Relaxed structures from a DFT study of the aqueous equilibrium [Mn(OH)2(H2O)4]⁺ ⇌ [Mn(OH)3(H2O)3] + H⁺

They can include metastable forms and fragments. Learned potentials proposed many of the starting structures.

A dissolved species (10 H, 1 Mn and 6 O atoms, charge +1, quintet), relaxed in B3LYP-D4 in a continuum of water:
17
pbc="F F F"
Mn -0.024 0.049 0.186
O 1.276 1.023 1.596
O 1.474 0.28 -1.35
O -1.3 -1.002 -1.2
O -0.79 1.662 -0.282
O 0.723 -1.537 0.764
O -1.562 -0.092 1.688
H 1.491 1.947 1.389
H -0.256 2.198 -0.889
H 0.482 -2.318 0.242
H -1.834 -0.997 1.912
H 1.994 -0.526 -1.503
H -0.916 -1.773 -1.65
H -1.65 -0.433 -1.906
H 2.127 0.578 1.748
H 1.147 0.552 -2.224
H -2.38 0.39 1.481

A dissolved species (8 H, 1 Mn and 5 O atoms, charge +1, quintet), relaxed in B3LYP-D4 in a continuum of water:
14
pbc="F F F"
Mn 0.059 0.51 -0.274
O -1.846 -0.195 -0.523
O 1.772 1.096 -0.436
O 0.272 -0.615 1.625
O 0.603 -1.108 -1.416
O -0.69 2.062 0.312
H -2.531 0.212 0.034
H -2.008 -1.154 -0.513
H 1.958 1.998 -0.133
H -0.386 -1.314 1.776
H 1.136 -1.04 1.753
H 1.56 -1.275 -1.474
H 0.183 -1.968 -1.238
H -0.082 2.792 0.506

A dissolved species (10 H, 1 Mn and 6 O atoms, charge +1, quintet), relaxed in B3LYP-D4 in a continuum of water:
17
pbc="F F F"
Mn -0.101 0.133 0.199
O -0.851 1.743 -1.271
O 1.099 -1.647 1.051
O 0.599 1.34 1.386
O -1.682 -0.175 1.072
O -0.772 -1.191 -1.246
O 1.6 0.288 -0.992
H -1.101 2.569 -0.827
H -1.639 1.476 -1.771
H 1.277 -1.551 2
H 0.653 -2.505 0.965
H 0.032 1.575 2.136
H -1.778 0.246 1.941
H -0.096 -1.665 -1.759
H -1.408 -1.861 -0.942
H 1.736 1.16 -1.399
H 2.433 0.066 -0.544

A dissolved species (10 H, 1 Mn and 6 O atoms, charge +1, quintet), relaxed in B3LYP-D4 in a continuum of water:
17
pbc="F F F"
Mn 0.113 -0.026 0.084
O 0.877 -1.627 -0.436
O 0.884 -0.416 2.057
O -0.589 1.54 0.773
O 1.889 1.029 -0.472
O -0.628 0.358 -1.92
O -1.75 -1.029 0.434
H 0.951 -1.717 -1.399
H 1.08 -1.346 2.255
H 0.333 -0.096 2.79
H -1.292 1.921 0.225
H 1.763 1.966 -0.695
H 2.407 0.644 -1.198
H -1.578 0.183 -2.027
H -0.496 1.272 -2.225
H -2.283 -0.671 1.163
H -1.681 -1.985 0.592

A dissolved species (8 H, 1 Mn and 5 O atoms, charge +1, quintet), relaxed in B3LYP-D4 in a continuum of water:
14
pbc="F F F"
Mn 0.084 -0.061 -0.393
O -0.252 -0.004 1.712
O 1.759 0.684 -0.28
O -0.699 1.7 -1.061
O 1.015 -1.853 -0.669
O -1.549 -0.816 -0.76
H 0.266 0.637 2.227
H -1.174 0.091 2.006
H 1.789 1.587 0.075
H -1.651 1.836 -0.916
H -0.251 2.53 -0.823
H 1.868 -1.977 -0.218
H 0.498 -2.666 -0.536
H -1.703 -1.688 -0.363

A dissolved species with 12 outer waters (34 H, 1 Mn and 18 O atoms, charge +1, quintet), relaxed in B3LYP-D4 in a continuum of water:
53
pbc="F F F"
Mn -0.111 -0.669 -0.67
O 0.787 -2.178 -1.36
O 0.403 -1.248 1.37
O -1.001 0.807 0.055
O 1.68 0.399 -0.809
O -0.577 -0.016 -2.69
O -1.893 -1.835 -0.582
H 0.226 -2.667 -1.983
H 0.686 -2.19 1.402
H -0.334 -1.137 2.044
H -1.144 1.503 -0.62
H 1.642 1.392 -0.851
H 2.274 0.066 -1.524
H -1.387 -0.471 -3.031
H -0.761 0.952 -2.693
H -2.564 -1.383 -0.014
H -1.778 -2.76 -0.211
O 2.361 0.412 2.44
H 1.754 -0.253 2.039
H 3.115 0.456 1.833
O 2.993 -1.19 -2.584
H 2.821 -1.032 -3.525
H 2.207 -1.701 -2.259
O 1.406 3.07 -0.689
H 1.131 3.048 0.255
H 2.186 3.673 -0.75
O 1.113 -3.813 0.721
H 1.156 -3.321 -0.144
H 1.929 -4.327 0.802
O -3.249 -0.171 1.065
H -2.511 0.396 0.705
H -4.077 0.31 0.921
O -0.866 1.598 4.173
H -1.635 2.163 4.341
H -0.446 1.967 3.357
O -2.706 -1.621 -3.236
H -3.583 -1.214 -3.314
H -2.605 -1.832 -2.282
O -0.856 2.634 -2.124
H -0.028 2.98 -1.712
H -1.359 3.399 -2.438
O -1.541 -0.879 3.145
H -1.33 -0.015 3.576
H -2.295 -0.673 2.552
O 0.414 2.302 1.831
H 1.188 1.735 2.058
H -0.127 1.726 1.229
O 3.576 4.726 -0.958
H 4.399 4.333 -0.627
H 3.486 5.554 -0.459
O -1.556 -4.295 0.385
H -2.018 -4.416 1.229
H -0.596 -4.293 0.611

A dissolved species with 12 outer waters (34 H, 1 Mn and 18 O atoms, charge +1, quintet), relaxed in B3LYP-D4 in a continuum of water:
53
pbc="F F F"
Mn 0.263 -0.814 -0.185
O 0.577 -2.562 -0.741
O 0.879 -1.395 1.807
O -0.053 0.921 0.454
O 2.252 -0.279 -0.625
O -0.314 -0.211 -2.214
O -1.779 -1.309 0.287
H 0.741 -2.639 -1.698
H 0.472 -2.237 2.148
H 0.644 -0.694 2.459
H -0.805 1.386 0.026
H 2.389 0.694 -0.64
H 2.683 -0.66 -1.441
H -1.3 -0.179 -2.271
H -0.02 0.717 -2.413
H -2.059 -0.977 1.19
H -1.893 -2.289 0.299
O -3.001 -0.033 -1.797
H -2.814 -0.59 -1.006
H -3.776 -0.414 -2.237
O -1.398 -4.003 0.221
H -0.608 -3.626 -0.266
H -1.76 -4.718 -0.323
O -0.228 -3.715 2.674
H -0.742 -3.966 1.871
H -0.892 -3.567 3.365
O 3.368 -1.386 -2.789
H 3.771 -0.737 -3.385
H 2.554 -1.698 -3.253
O 1.963 2.472 -0.266
H 1.18 1.964 0.097
H 1.628 2.769 -1.134
O -2.511 -0.386 2.687
H -1.708 0.077 3.025
H -2.674 -1.106 3.315
O 0.918 -2.192 -3.637
H 0.583 -2.464 -4.505
H 0.371 -1.426 -3.349
O 1.328 2.974 4.091
H 1.681 3.433 3.287
H 0.775 3.636 4.533
O -0.099 0.834 3.093
H -0.103 1.034 2.117
H 0.378 1.587 3.518
O 0.233 2.437 -2.556
H 0.115 2.816 -3.441
H -0.6 2.635 -2.068
O -2.005 2.381 -0.967
H -2.606 3.037 -0.584
H -2.568 1.643 -1.295
O 2.378 4.172 1.84
H 2.225 3.625 1.029
H 1.966 5.028 1.649

A dissolved species with 12 outer waters (34 H, 1 Mn and 18 O atoms, charge +1, quintet), relaxed in B3LYP-D4 in a continuum of water:
53
pbc="F F F"
Mn 0.186 -0.3 -0.474
O 0.719 -1.874 -1.311
O 1.27 -1.028 1.359
O -0.275 1.284 0.438
O 1.951 0.619 -1.047
O -0.816 0.3 -2.308
O -1.536 -1.245 0.178
H 0.524 -1.842 -2.26
H 1.274 -2.009 1.476
H 0.887 -0.622 2.167
H -1.236 1.494 0.395
H 1.917 1.596 -1.14
H 2.517 0.221 -1.762
H -1.797 0.416 -2.194
H -0.49 1.156 -2.69
H -1.947 -0.904 1.011
H -1.406 -2.226 0.307
O 4.027 -0.882 1.024
H 3.065 -0.787 1.21
H 4.26 -0.078 0.536
O -3.46 0.727 -1.925
H -3.973 -0.092 -1.859
H -3.413 1.08 -1
O 3.175 -2.811 -0.869
H 3.572 -2.172 -0.236
H 2.261 -2.45 -1.046
O -2.617 -0.214 2.461
H -1.79 0.082 2.911
H -3.099 -0.769 3.093
O 0.033 2.701 -3.278
H 0.758 2.611 -3.916
H 0.457 3.038 -2.454
O 1.079 3.198 -0.802
H 1.408 3.93 -0.26
H 0.513 2.619 -0.215
O 3.487 -0.691 -2.826
H 3.58 -1.515 -2.302
H 4.39 -0.352 -2.926
O -0.108 0.666 3.026
H -0.128 1.071 2.112
H 0.233 1.345 3.627
O -1.116 -3.87 0.52
H -0.175 -3.928 0.805
H -1.627 -4.256 1.248
O -3.04 1.741 0.549
H -3.117 1.123 1.307
H -3.412 2.605 0.842
O -4.044 4.212 1.246
H -3.654 4.584 2.053
H -4.999 4.208 1.419
O 1.549 -3.756 1.26
H 2.226 -3.674 0.552
H 1.956 -4.28 1.967
